Relaxed point defects in Ti5MoN6 (C2/m)

Each is one defect in a periodic cell, named by the atoms that it adds and removes. Nearby atoms may have rearranged, and its site needn't be the most stable one. Unless it was free, the lattice is the bulk crystal's, which may come from another functional.

Cu in place of one Ti atom (CuMo8N48Ti39), relaxed in r2SCAN:
96
Lattice="-3.4411 0 9.7811 10.4048 0 0.0003 -5.2024 9.0152 -0.0002" pbc="T T T"
Ti 2.553 1.435 0.027
Ti -2.649 7.584 0.026
Cu 0.043 -0.001 0.104
N 3.548 0.002 1.177
N 8.655 0.001 1.241
N 6.067 1.525 1.219
N -1.734 2.977 1.192
N 3.46 2.982 1.205
N 0.895 4.519 1.209
N 6.097 4.499 1.21
N -1.743 6.036 1.205
N 3.468 6.042 1.193
N 0.865 7.493 1.219
N 0.887 1.598 1.263
N -4.315 7.42 1.262
Ti -0.849 1.483 2.42
Ti 4.323 1.487 2.428
Ti 6.987 2.997 2.424
Ti 1.777 3.058 2.444
Ti -3.425 5.961 2.444
Ti 1.785 6.02 2.424
Ti -0.88 7.531 2.428
Ti 4.353 7.535 2.42
Mo 1.832 0.001 2.461
Mo -0.863 4.518 2.529
Mo 4.339 4.501 2.53
Mo 6.906 0.002 2.577
N 0.001 0.001 3.681
N 5.111 0.001 3.711
N 2.631 1.584 3.698
N 7.869 1.562 3.69
N 0.05 2.934 3.692
N 5.248 2.931 3.684
N -2.659 4.488 3.711
N 2.543 4.531 3.712
N 0.045 6.088 3.684
N 5.252 6.084 3.692
N -2.571 7.434 3.699
N 2.667 7.456 3.69
Ti 6.111 1.462 4.836
Ti 0.848 4.51 4.85
Ti 0.909 7.556 4.836
Ti 3.469 0.001 4.865
Ti 8.664 0.001 4.863
Ti 0.85 1.464 4.926
Ti -1.727 3.045 4.871
Ti 3.479 3.051 4.871
Ti 6.051 4.508 4.85
Ti -1.724 5.968 4.872
Ti 3.476 5.973 4.871
Ti -4.353 7.554 4.926
N 1.848 0.001 6.054
N 6.959 0.001 6.102
N -0.882 1.529 6.1
N 4.337 1.552 6.09
N -3.472 2.973 6.106
N 1.733 2.981 6.113
N -0.803 4.492 6.061
N 4.399 4.526 6.062
N -3.47 6.037 6.113
N 1.73 6.045 6.106
N -6.085 7.489 6.1
N -0.865 7.466 6.091
Mo 0.122 0.001 7.308
Ti 2.618 1.49 7.336
Ti -0.026 3.016 7.344
Ti 5.183 3.033 7.317
Ti -5.229 6.003 7.344
Ti -0.02 5.984 7.317
Ti -2.584 7.528 7.336
Mo 5.182 0.002 7.402
Ti -2.574 1.482 7.359
Mo -2.513 4.512 7.374
Mo 2.689 4.506 7.376
Ti 2.628 7.536 7.359
N -1.704 0.002 8.547
N 6.105 1.585 8.538
N 0.903 7.433 8.537
N 3.408 0.001 8.587
N 0.906 1.564 8.586
N -1.687 2.929 8.605
N 3.52 2.924 8.592
N -4.344 4.509 8.561
N 0.858 4.509 8.562
N -1.683 6.094 8.592
N 3.515 6.089 8.606
N -4.296 7.454 8.587
Ti 1.747 0.001 9.749
Ti 4.415 1.428 9.731
Ti -0.872 4.509 9.73
Ti 4.33 4.51 9.73
Ti -0.787 7.59 9.73
Ti -3.45 3.011 9.751
Ti 1.762 3.051 9.768
Ti -3.441 5.967 9.769
Ti 1.754 6.007 9.751

Cu in place of one Mo atom (CuMo7N48Ti40), relaxed in r2SCAN:
96
Lattice="-3.4411 0 9.7811 10.4048 0 0.0003 -5.2024 9.0152 -0.0002" pbc="T T T"
Ti 7.787 1.442 0.011
Ti -0.041 3.052 0.048
Ti -2.568 4.502 0.042
Ti 2.662 4.502 0.031
Ti 2.58 7.556 0.015
Ti -0.03 5.959 0.056
N 8.746 0.002 1.166
N 0.87 1.519 1.221
N 6.048 1.532 1.191
N 3.454 2.946 1.181
N -1.756 2.97 1.199
N 0.92 4.507 1.175
N 6.072 4.511 1.229
N -1.757 6.055 1.182
N 3.455 6.067 1.201
N -4.342 7.483 1.187
N 0.861 7.499 1.223
N -1.701 9.011 1.2
Mo 7.028 0.034 2.446
Ti -0.905 1.513 2.416
Ti 4.336 1.51 2.435
Ti 1.756 3.046 2.447
Ti 6.982 3.017 2.426
Ti -3.403 6.02 2.426
Ti -0.898 7.497 2.432
Ti 4.337 7.544 2.428
Mo 4.242 4.501 2.483
Ti 1.745 5.973 2.452
Mo -3.447 8.972 2.516
Cu -0.785 4.529 2.686
N -0.052 0.01 3.687
N 5.196 0.001 3.669
N 2.638 1.558 3.679
N 7.835 1.578 3.72
N 0.047 2.926 3.696
N 5.243 2.978 3.684
N -2.652 4.508 3.697
N 2.526 4.513 3.729
N 5.237 6.038 3.666
N 0.059 6.096 3.706
N -2.537 7.431 3.717
N 2.629 7.461 3.686
Ti 8.663 0.008 4.846
Ti 3.49 3.058 4.849
Ti -4.29 7.548 4.821
Ti -1.75 9.013 4.845
Ti 0.902 1.457 4.856
Ti 6.062 1.47 4.903
Ti -1.733 3.041 4.914
Ti 0.904 4.507 4.918
Ti -1.744 5.958 4.93
Ti 3.496 5.969 4.854
Ti 0.861 7.563 4.916
Ti -4.309 4.512 4.956
N 7.023 0.015 6.071
N -0.853 1.528 6.113
N 4.321 1.539 6.074
N 1.732 2.932 6.084
N -3.485 2.969 6.103
N -0.757 4.501 6.058
N 4.367 4.511 6.11
N -3.499 6.059 6.084
N 1.736 6.077 6.103
N -6.068 7.478 6.074
N -0.859 7.49 6.115
N -3.427 8.995 6.107
Mo 5.286 0.033 7.348
Ti -2.615 1.512 7.316
Ti 2.647 1.503 7.327
Ti 0.026 3.043 7.345
Ti 5.198 2.989 7.344
Mo -2.508 4.524 7.263
Mo 2.584 4.493 7.348
Ti -5.172 6.038 7.346
Ti 0.004 5.967 7.347
Ti -2.61 7.47 7.32
Ti 2.632 7.553 7.328
Mo -5.199 8.981 7.411
N -4.318 4.512 8.543
N -1.753 8.996 8.55
N -1.796 0.026 8.575
N 0.921 1.557 8.564
N 6.116 1.587 8.604
N -1.693 2.982 8.579
N 3.528 2.963 8.593
N 0.845 4.511 8.588
N -1.686 6.039 8.597
N 3.517 6.049 8.571
N -4.264 7.435 8.6
N 0.911 7.455 8.57
Ti 6.938 0.012 9.733
Ti -0.835 1.456 9.746
Ti 1.79 3.051 9.743
Ti -6.02 7.573 9.717
Ti -3.473 9.007 9.73
Ti 1.792 5.966 9.755

Cu in place of one N atom (CuMo8N47Ti40), relaxed in r2SCAN:
96
Lattice="-3.4411 0 9.7811 10.4048 0 0.0003 -5.2024 9.0152 -0.0002" pbc="T T T"
Ti 7.782 1.464 0.016
Ti 5.186 3.054 0.004
Ti 5.174 5.954 0.031
Ti 5.263 0.001 0.071
Cu 0.861 1.524 1.204
N 6.041 1.574 1.198
N -1.755 3 1.211
N 3.458 2.975 1.198
N 0.881 4.52 1.21
N 6.128 4.511 1.189
N -1.747 6.046 1.196
N 3.442 6.042 1.209
N -4.35 7.459 1.211
N 0.85 7.456 1.207
N -1.686 9.002 1.205
N 3.524 9.014 1.191
Mo 6.942 0.024 2.412
Ti 4.349 1.489 2.448
Ti 6.909 3.005 2.421
Ti 1.732 6.007 2.435
Ti -1.013 1.495 2.532
Ti 1.84 3.132 2.531
Mo -0.88 4.539 2.535
Mo 4.393 4.523 2.462
Ti -3.448 5.995 2.453
Ti -0.871 7.488 2.454
Ti 4.338 7.534 2.454
Mo -3.403 8.913 2.577
N 7.792 1.546 3.729
N 2.648 1.566 3.691
N 5.224 2.938 3.705
N 0.043 2.954 3.686
N -2.676 4.489 3.694
N 2.594 4.557 3.715
N 0.066 6.08 3.709
N 5.23 6.079 3.698
N -2.531 7.392 3.728
N 2.634 7.491 3.696
N -5.254 9.014 3.694
N -0.032 9.012 3.683
Ti 6.055 4.502 4.835
Ti -1.69 5.946 4.848
Ti 6.082 1.45 4.909
Ti 0.886 1.456 4.854
Ti 3.462 3.045 4.919
Ti -1.704 3.061 4.863
Ti 0.855 4.501 4.871
Ti 3.46 5.97 4.912
Ti -4.294 7.545 4.868
Ti 0.871 7.569 4.901
Ti -1.751 9.011 4.856
Ti -6.873 9.01 4.955
N 4.34 1.526 6.11
N -0.871 1.569 6.078
N -3.47 2.985 6.111
N 1.728 2.969 6.089
N -0.837 4.506 6.115
N 4.411 4.51 6.072
N -3.466 6.036 6.102
N 1.726 6.036 6.099
N -6.072 7.462 6.099
N -0.867 7.48 6.098
N -3.411 9.012 6.095
N 1.805 9.013 6.084
Mo -0.004 0.008 7.325
Ti -2.575 1.476 7.33
Ti 2.613 1.491 7.325
Ti 0.03 2.998 7.309
Ti 5.204 3.041 7.322
Ti -5.195 6.002 7.314
Ti 0.019 5.997 7.335
Ti -2.566 7.513 7.338
Ti 2.592 7.525 7.327
Mo -2.603 4.526 7.423
Mo 2.673 4.498 7.355
Mo 0.071 9.008 7.374
N 0.979 1.543 8.555
N 6.108 1.577 8.573
N -1.678 2.937 8.566
N 3.524 2.941 8.59
N 0.852 4.492 8.571
N -4.428 4.559 8.554
N -1.671 6.08 8.582
N 3.505 6.082 8.579
N 0.899 7.393 8.566
N -4.288 7.486 8.569
N -6.97 9.009 8.581
N -1.743 9.012 8.571
Ti -0.691 1.437 9.648
Ti -3.482 3.152 9.639
Ti 1.667 8.898 9.649
Ti -0.884 4.507 9.735
Ti -3.423 5.969 9.729
Ti 4.338 4.519 9.755
Ti -0.841 7.543 9.776
Ti -6.036 7.559 9.762

As in place of one Ti atom (AsMo8N48Ti39), relaxed in r2SCAN:
96
Lattice="-3.4411 0 9.7811 10.4048 0 0.0003 -5.2024 9.0152 -0.0002" pbc="T T T"
Ti 5.239 0.001 0.037
As 0.033 2.94 0.031
Ti 5.196 3.04 0.019
Ti 5.192 5.957 0.023
Ti 2.578 7.568 0.049
Ti 7.766 1.446 0.059
Ti 2.662 4.522 0.083
N 8.765 0.006 1.171
N 0.844 1.564 1.181
N 6.036 1.556 1.227
N 3.44 2.921 1.162
N -1.716 2.995 1.216
N 0.884 4.504 1.225
N 6.127 4.513 1.206
N -1.748 6.04 1.176
N 3.457 6.081 1.216
N 0.83 7.447 1.21
N -4.339 7.479 1.209
N -1.699 9.005 1.218
Ti 4.304 1.527 2.442
Mo 4.309 4.482 2.396
Ti -3.408 6.003 2.447
Ti 4.324 7.553 2.437
Mo 1.793 8.999 2.363
Ti -0.875 1.444 2.479
Ti 1.827 3.014 2.48
Ti 6.914 3.031 2.451
Ti 1.762 6.048 2.461
Ti -0.873 7.495 2.459
Mo -3.461 8.998 2.517
Mo -0.891 4.565 2.553
N 5.208 0.014 3.667
N 7.82 1.539 3.682
N 2.655 1.565 3.704
N 0.034 2.955 3.668
N 5.232 2.974 3.703
N -2.679 4.494 3.709
N 2.561 4.527 3.694
N 5.223 6.036 3.663
N 0.06 6.1 3.712
N -2.545 7.447 3.697
N 2.636 7.491 3.707
N -5.255 9.009 3.707
Ti 3.446 0.012 4.841
Ti 0.91 1.468 4.828
Ti 0.833 4.518 4.844
Ti -4.284 7.566 4.83
Ti 6.06 1.465 4.939
Ti -1.713 3.053 4.884
Ti 3.48 3.074 4.919
Ti -4.269 4.516 4.946
Ti -1.717 5.931 4.888
Ti 3.482 5.956 4.896
Ti 0.85 7.559 4.944
Ti -6.899 9.008 4.934
N 1.757 0.015 6.117
N 4.325 1.524 6.094
N -0.858 1.568 6.082
N -3.467 2.947 6.109
N 1.731 2.973 6.085
N -0.769 4.505 6.088
N 4.428 4.523 6.078
N 1.744 6.036 6.118
N -3.493 6.106 6.067
N -6.073 7.469 6.075
N -0.885 7.482 6.082
N 1.809 9.009 6.07
Mo -2.569 4.566 7.244
Ti -2.565 1.44 7.313
Ti 2.648 1.518 7.344
Ti 0.049 3.011 7.319
Ti 5.162 3.026 7.32
Ti -5.203 6.03 7.302
Ti -2.556 7.489 7.321
Ti 2.638 7.553 7.342
Mo 0.067 8.991 7.329
Mo -0.067 0.006 7.368
Mo 2.693 4.48 7.359
Ti -0.021 6.013 7.356
N 0.935 1.532 8.563
N 6.127 1.589 8.607
N 3.518 2.922 8.617
N -1.723 2.995 8.578
N -4.333 4.519 8.56
N 0.865 4.498 8.564
N -1.682 6.039 8.605
N 3.507 6.079 8.57
N 0.906 7.439 8.588
N -4.284 7.482 8.559
N -7.001 9.013 8.615
N -1.734 9.003 8.562
Ti -0.785 1.43 9.713
Ti 4.318 4.521 9.695
Ti -6.023 7.564 9.744
Ti 1.726 8.971 9.729
Ti -3.433 6.002 9.758

As in place of one Mo atom (AsMo7N48Ti40), relaxed in r2SCAN:
96
Lattice="-3.4411 0 9.7811 10.4048 0 0.0003 -5.2024 9.0152 -0.0002" pbc="T T T"
Ti 2.576 1.436 0.045
Ti -5.155 8.994 0.033
Ti 2.637 4.516 0.053
Ti -2.621 7.551 0.079
N 3.559 0.007 1.166
N 8.692 0.009 1.212
N 6.058 1.536 1.171
N 0.847 1.556 1.217
N 3.463 2.939 1.193
N -1.741 2.992 1.21
N 0.877 4.515 1.214
N 6.091 4.502 1.228
N -1.719 6.003 1.25
N 3.465 6.08 1.16
N -4.385 7.454 1.182
N 0.868 7.484 1.214
Ti -0.879 1.473 2.44
Ti 4.357 1.463 2.442
Ti 6.94 2.943 2.436
Mo 4.259 4.515 2.439
Ti 1.822 5.986 2.448
Ti -3.519 6.051 2.431
Ti 4.342 7.495 2.444
Ti -0.874 7.587 2.436
Mo -3.42 8.994 2.363
Mo 6.91 0.041 2.508
Ti 1.792 3.016 2.45
As -0.875 4.576 2.531
N -0.007 5.994 3.644
N 0.003 0.003 3.673
N 2.624 1.528 3.684
N 7.871 1.571 3.704
N 0.019 3.007 3.675
N 5.233 2.987 3.67
N -2.561 4.518 3.663
N 2.547 4.499 3.723
N 5.237 6.035 3.705
N -2.577 7.476 3.701
N 2.639 7.469 3.679
N -0.064 9.006 3.718
Ti 6.119 1.441 4.823
Ti 0.908 7.543 4.841
Ti 3.437 9.003 4.847
Ti 3.489 0.02 4.923
Ti 0.855 1.456 4.925
Ti 3.522 3.06 4.859
Ti -4.279 4.506 4.939
Ti 3.508 5.953 4.866
Ti -4.351 7.592 4.936
Ti -1.746 3.025 4.986
Ti 0.925 4.491 4.955
Ti -1.753 6.007 4.988
N 1.838 0.011 6.077
N 6.965 0.003 6.115
N -0.861 1.52 6.115
N 4.338 1.57 6.065
N -3.511 2.939 6.072
N 1.741 2.949 6.111
N -0.766 4.512 6.084
N 4.384 4.513 6.112
N -3.495 6.066 6.112
N 1.731 6.079 6.082
N -6.095 7.481 6.073
N -0.849 7.471 6.106
Ti 2.648 1.474 7.342
Ti -2.606 1.558 7.325
Ti 5.242 2.987 7.32
Mo -2.552 4.479 7.264
Ti -5.207 6.032 7.333
Ti -2.603 7.53 7.323
Ti 2.646 7.507 7.343
Mo -5.104 8.983 7.304
Mo 5.142 0.028 7.356
Ti 0.005 3.039 7.375
Mo 2.594 4.537 7.358
Ti 0.039 5.982 7.365
N -1.72 0.01 8.55
N 0.904 1.549 8.568
N 6.125 1.528 8.585
N -1.681 2.973 8.599
N 3.513 2.961 8.561
N -4.332 4.503 8.557
N 0.834 4.505 8.59
N -1.69 6.036 8.569
N 3.535 6.071 8.596
N -4.304 7.458 8.598
N 0.917 7.497 8.562
N -1.792 9.003 8.592
Ti 1.761 0.011 9.74
Ti 4.395 1.46 9.739
Ti 4.333 4.496 9.741
Ti -3.423 6.002 9.742
Ti 1.784 5.952 9.731
Ti -3.434 3.02 9.768
Ti 1.767 3.06 9.762
Ti -0.808 7.587 9.75

As in place of one N atom (AsMo8N47Ti40), relaxed in r2SCAN:
96
Lattice="-3.4411 0 9.7811 10.4048 0 0.0003 -5.2024 9.0152 -0.0002" pbc="T T T"
Ti 5.193 3.058 0.055
Ti -2.564 4.52 0.079
Ti 2.658 4.511 0.064
Ti 5.176 5.941 0.077
As 0.87 1.485 1.225
N 6.054 1.529 1.217
N -1.771 2.97 1.206
N 3.461 2.951 1.185
N 6.153 4.506 1.205
N 0.882 4.561 1.218
N -1.743 6.073 1.198
N 3.436 6.08 1.203
N -4.332 7.463 1.235
N 0.856 7.504 1.206
N -1.687 9.002 1.198
N 3.482 8.994 1.16
Ti 4.298 1.506 2.432
Mo 4.38 4.523 2.403
Ti 1.763 6.057 2.427
Ti -0.896 7.488 2.446
Ti 4.313 7.518 2.427
Mo 6.987 0.029 2.492
Ti -1.108 1.464 2.502
Ti 6.909 3.014 2.467
Ti 1.88 3.192 2.518
Mo -0.926 4.518 2.518
Ti -3.436 5.977 2.471
Mo -3.331 8.895 2.664
N 5.17 0.002 3.684
N 2.664 1.596 3.717
N 0.039 2.99 3.704
N 5.211 2.98 3.703
N -2.677 4.484 3.726
N 2.629 4.579 3.73
N 0.07 6.034 3.698
N 5.234 6.054 3.7
N 2.642 7.462 3.716
N -5.25 9.003 3.69
N 7.765 1.588 3.771
N -2.512 7.334 3.756
Ti 0.892 1.465 4.815
Ti -1.676 5.936 4.85
Ti -4.284 7.542 4.85
Ti -1.765 8.993 4.816
Ti 6.08 1.474 4.882
Ti -1.686 3.059 4.876
Ti -4.283 4.515 4.942
Ti 0.874 7.552 4.863
Ti 3.448 9.012 4.863
Ti 3.477 3.052 4.968
Ti 0.937 4.506 4.982
Ti 3.461 5.973 4.953
N 1.785 0.007 6.092
N -0.861 1.527 6.077
N 4.351 1.519 6.121
N 1.735 2.944 6.08
N -3.471 2.957 6.107
N -0.839 4.487 6.12
N 4.441 4.527 6.076
N -3.465 6.061 6.109
N 1.713 6.068 6.088
N -6.059 7.514 6.117
N -0.862 7.473 6.1
N 1.771 9.01 6.08
Ti -2.585 1.489 7.31
Ti 2.6 1.513 7.31
Ti 0.073 2.965 7.319
Ti 5.218 3.071 7.346
Mo 2.67 4.519 7.275
Ti -5.204 6.004 7.341
Ti 0.039 5.981 7.335
Ti -2.576 7.513 7.316
Ti 2.555 7.493 7.307
Mo 0.039 0.037 7.406
Mo -2.659 4.508 7.399
Mo 0.063 8.985 7.408
N -1.65 2.984 8.545
N -6.996 8.988 8.535
N 3.444 0.001 8.554
N 1.035 1.583 8.569
N 6.099 1.604 8.551
N 3.517 2.989 8.58
N 0.888 4.489 8.558
N -4.444 4.579 8.572
N -1.68 6.033 8.572
N 3.497 6.051 8.585
N 0.897 7.344 8.564
N -4.286 7.464 8.569
Ti -0.689 1.427 9.549
Ti -3.427 3.197 9.618
Ti 1.607 8.926 9.555
Ti 1.762 0.006 9.738
Ti -3.421 5.98 9.735
Ti -0.84 7.537 9.711
Ti -6.052 7.564 9.744
Ti 4.351 1.469 9.759

Ru in place of one Ti atom (Mo8N48RuTi39), relaxed in r2SCAN:
96
Lattice="-3.4411 0 9.7811 10.4048 0 0.0003 -5.2024 9.0152 -0.0002" pbc="T T T"
Ti 7.784 1.448 0.047
Ti 5.198 3.043 0.015
Ru 0.019 3.052 0.018
Ti 5.203 5.981 0.006
Ti 2.615 4.476 0.068
Ti 2.568 7.573 0.061
N 8.767 0.023 1.17
N 0.895 1.497 1.219
N 6.038 1.532 1.22
N 3.441 2.921 1.155
N 6.114 4.515 1.204
N -1.736 6.019 1.189
N 3.457 6.07 1.2
N -4.337 7.48 1.206
N 0.835 7.462 1.202
N -1.721 8.999 1.224
N -1.761 3.013 1.251
N 0.889 4.536 1.29
Mo 7.027 -0.001 2.404
Ti -0.852 1.511 2.402
Ti 4.302 1.523 2.424
Ti 1.803 3.026 2.43
Mo 4.282 4.482 2.406
Ti -3.415 6.021 2.432
Ti -0.854 7.499 2.44
Ti 4.332 7.572 2.426
Ti 6.898 3.019 2.464
Ti 1.8 6.08 2.484
Mo -0.915 4.548 2.608
Mo -3.473 8.947 2.559
N -0.071 0.018 3.695
N 5.211 0.014 3.669
N 2.643 1.554 3.684
N 7.831 1.561 3.689
N 0.041 2.947 3.671
N 5.226 2.971 3.703
N -2.7 4.496 3.71
N 2.548 4.518 3.701
N 5.217 6.041 3.662
N 0.072 6.098 3.701
N -2.519 7.428 3.706
N 2.638 7.47 3.713
Ti 0.91 1.465 4.823
Ti 0.825 4.516 4.846
Ti -4.275 7.568 4.811
Ti 3.461 0.002 4.863
Ti 6.049 1.464 4.949
Ti -1.717 3.041 4.885
Ti 3.482 3.06 4.904
Ti -4.259 4.518 4.943
Ti -1.72 5.924 4.9
Ti 3.488 5.95 4.899
Ti 3.465 8.995 4.862
Ti 0.84 7.561 4.963
N 1.754 0.016 6.116
N 7.033 0.018 6.076
N -0.859 1.544 6.098
N 4.329 1.527 6.103
N -3.475 2.948 6.108
N 1.744 2.972 6.082
N -0.738 4.49 6.083
N 4.429 4.523 6.079
N 1.752 6.038 6.124
N -3.51 6.104 6.081
N -6.074 7.494 6.08
N -0.91 7.452 6.075
Mo -2.527 4.553 7.186
Ti 0.082 3.005 7.324
Ti 5.165 3.039 7.345
Ti -5.226 6.077 7.303
Ti -2.579 7.493 7.342
Ti 2.622 7.573 7.345
Mo 0.063 8.936 7.263
Mo -0.034 0.001 7.416
Ti -2.588 1.508 7.357
Ti 2.66 1.518 7.354
Mo 2.704 4.483 7.373
Ti -0.017 6.024 7.362
N -1.676 3.012 8.53
N -4.322 4.518 8.51
N -1.805 0.019 8.601
N 6.079 1.529 8.567
N 0.94 1.552 8.57
N 3.52 2.923 8.626
N 0.865 4.511 8.58
N -1.694 6.019 8.597
N 3.511 6.073 8.583
N -4.267 7.439 8.585
N 0.906 7.462 8.593
N -1.72 8.998 8.559
Ti -0.821 1.444 9.718
Ti 4.351 4.479 9.717
Ti -6.009 7.571 9.719
Ti 6.952 0.022 9.759
Ti -3.435 5.873 9.777
Ti -3.46 9.011 9.755

Ru in place of one Mo atom (Mo7N48RuTi40), relaxed in r2SCAN:
96
Lattice="-3.4411 0 9.7811 10.4048 0 0.0003 -5.2024 9.0152 -0.0002" pbc="T T T"
Ti 7.788 1.433 0.026
Ti 2.603 1.461 0.043
Ti -0.049 3.034 0.044
Ti -0.051 5.986 0.04
Ti 2.613 7.557 0.028
Ti 5.242 0.019 0.052
Ti -2.631 7.586 0.051
Ti -5.161 8.999 0.052
N 3.542 0.006 1.211
N 8.729 -0.001 1.219
N 0.848 1.57 1.216
N 6.043 1.587 1.163
N -1.749 2.997 1.223
N 3.45 2.974 1.201
N 0.945 4.51 1.16
N 6.067 4.51 1.236
N -1.744 6.02 1.228
N 3.448 6.045 1.195
N -4.372 7.431 1.166
N 0.853 7.447 1.214
Mo 6.906 0.028 2.395
Ti 6.942 2.978 2.429
Ru -0.768 4.505 2.416
Ti -3.47 6.043 2.428
Mo -3.476 8.991 2.374
Ti -0.868 1.479 2.459
Ti 4.408 1.5 2.457
Ti 1.754 3.05 2.455
Mo 4.247 4.513 2.506
Ti 1.76 5.964 2.453
Ti -0.862 7.547 2.46
Ti 4.405 7.509 2.454
N -0.013 0.005 3.696
N 2.621 1.521 3.665
N 7.837 1.532 3.702
N 0.025 2.957 3.688
N 5.255 2.971 3.68
N -2.564 4.51 3.658
N 2.507 4.507 3.722
N 5.257 6.05 3.687
N 0.024 6.058 3.682
N -2.571 7.487 3.7
N 2.622 7.497 3.665
N -0.026 9.012 3.707
Ti 3.508 3.065 4.819
Ti 3.507 5.951 4.818
Ti 3.518 0.004 4.945
Ti 0.891 1.435 4.941
Ti 6.081 1.456 4.913
Ti -1.754 3.051 4.943
Ti 0.857 4.509 4.87
Ti 6.049 4.508 4.861
Ti -1.753 5.97 4.939
Ti -4.337 7.563 4.936
Ti 0.902 7.582 4.924
Ti -6.886 9.014 4.945
N 1.828 0.004 6.106
N 7.015 0 6.113
N -0.87 1.566 6.1
N 4.323 1.59 6.058
N -3.491 2.975 6.093
N 1.735 2.963 6.092
N -0.766 4.51 6.059
N 4.361 4.51 6.121
N -3.486 6.041 6.099
N 1.733 6.056 6.087
N -6.09 7.43 6.06
N -0.865 7.45 6.097
Mo 5.192 0.022 7.288
Ti -2.593 1.511 7.341
Ti 0.012 3.03 7.328
Ti 5.218 2.995 7.34
Mo -2.504 4.504 7.281
Ti -5.195 6.027 7.339
Ti 0.018 5.986 7.329
Ti -2.588 7.518 7.341
Ti 2.675 7.502 7.348
Mo -5.188 8.996 7.268
Ti 2.677 1.507 7.351
Mo 2.563 4.513 7.391
N -1.735 0.008 8.577
N 0.904 1.527 8.561
N 6.115 1.535 8.597
N -1.703 2.951 8.59
N 3.536 2.956 8.578
N -4.311 4.51 8.559
N 0.814 4.507 8.589
N -1.704 6.064 8.583
N 3.539 6.065 8.586
N -4.292 7.483 8.596
N 0.905 7.492 8.561
N -1.749 9.007 8.587
Ti 1.802 3.057 9.725
Ti -0.832 4.508 9.7
Ti 4.327 4.509 9.732
Ti 1.801 5.959 9.722

Ru in place of one N atom (Mo8N47RuTi40), relaxed in r2SCAN:
96
Lattice="-3.4411 0 9.7811 10.4048 0 0.0003 -5.2024 9.0152 -0.0002" pbc="T T T"
Ti 5.239 0.001 0.042
Ti 5.218 3.054 0.029
Ti -2.619 7.582 0.004
Ti -2.562 4.525 0.053
Ti 2.646 4.508 0.064
Ti 5.183 5.956 0.065
Ru 0.903 1.492 1.23
N 6.046 1.565 1.202
N -1.792 2.972 1.189
N 3.47 2.955 1.196
N 6.141 4.509 1.199
N 0.899 4.566 1.205
N -1.75 6.084 1.198
N 3.43 6.096 1.197
N -4.35 7.453 1.218
N 0.849 7.465 1.192
N -1.676 9.006 1.196
N 3.468 9.008 1.193
Mo 6.886 0.007 2.44
Ti 4.304 1.482 2.444
Ti 6.923 3.02 2.447
Mo 4.351 4.539 2.383
Ti 1.756 6.049 2.443
Ti 4.336 7.536 2.438
Ti -1.01 1.537 2.494
Ti 1.796 3.175 2.537
Mo -0.909 4.516 2.457
Ti -3.448 5.975 2.467
Ti -0.861 7.512 2.452
Mo -3.365 8.846 2.6
N 5.144 0.001 3.705
N 7.796 1.543 3.717
N 2.647 1.568 3.705
N 0.03 3.01 3.728
N 5.216 2.981 3.69
N -2.654 4.484 3.716
N 2.607 4.562 3.722
N 0.056 6.033 3.698
N 5.232 6.047 3.701
N -2.513 7.364 3.748
N 2.645 7.495 3.703
N -5.244 9.007 3.694
Ti 0.895 1.45 4.847
Ti 6.1 1.453 4.868
Ti -1.697 3.047 4.899
Ti -4.276 4.504 4.945
Ti -1.699 5.963 4.868
Ti 3.477 5.964 4.93
Ti -4.308 7.535 4.899
Ti 0.891 7.564 4.866
Ti -6.883 9.01 4.928
Ti -1.735 9.011 4.868
Ti 3.486 3.047 4.959
Ti 0.93 4.513 4.981
N 1.818 0 6.077
N 4.343 1.527 6.11
N -0.875 1.562 6.079
N -3.479 2.936 6.087
N 1.73 2.931 6.086
N -0.822 4.504 6.113
N 4.428 4.521 6.089
N -3.471 6.076 6.099
N 1.719 6.079 6.079
N -6.07 7.475 6.108
N -0.863 7.462 6.101
N 1.787 9.01 6.088
Mo 0.038 0.018 7.292
Ti -2.591 1.485 7.329
Ti 2.597 1.485 7.325
Ti 0.04 2.992 7.318
Ti 5.23 3.047 7.329
Mo -2.656 4.52 7.325
Mo 2.626 4.512 7.277
Ti -5.178 5.986 7.343
Ti 0.047 6.003 7.346
Ti -2.582 7.528 7.329
Ti 2.584 7.485 7.318
Mo 0.031 8.995 7.383
N 6.096 1.582 8.545
N -1.674 3 8.535
N -6.955 8.998 8.533
N 3.436 -0.001 8.575
N 0.988 1.552 8.559
N 3.513 2.982 8.564
N -4.397 4.542 8.596
N 0.867 4.493 8.576
N -1.69 6.028 8.562
N 3.504 6.05 8.58
N 0.906 7.384 8.563
N -4.297 7.484 8.569
Ti -0.694 1.474 9.618
Ti 1.635 8.923 9.61
Ti -3.444 3.126 9.679
Ti -0.835 7.537 9.728
Ti 4.375 1.465 9.757
Ti -3.429 5.992 9.757
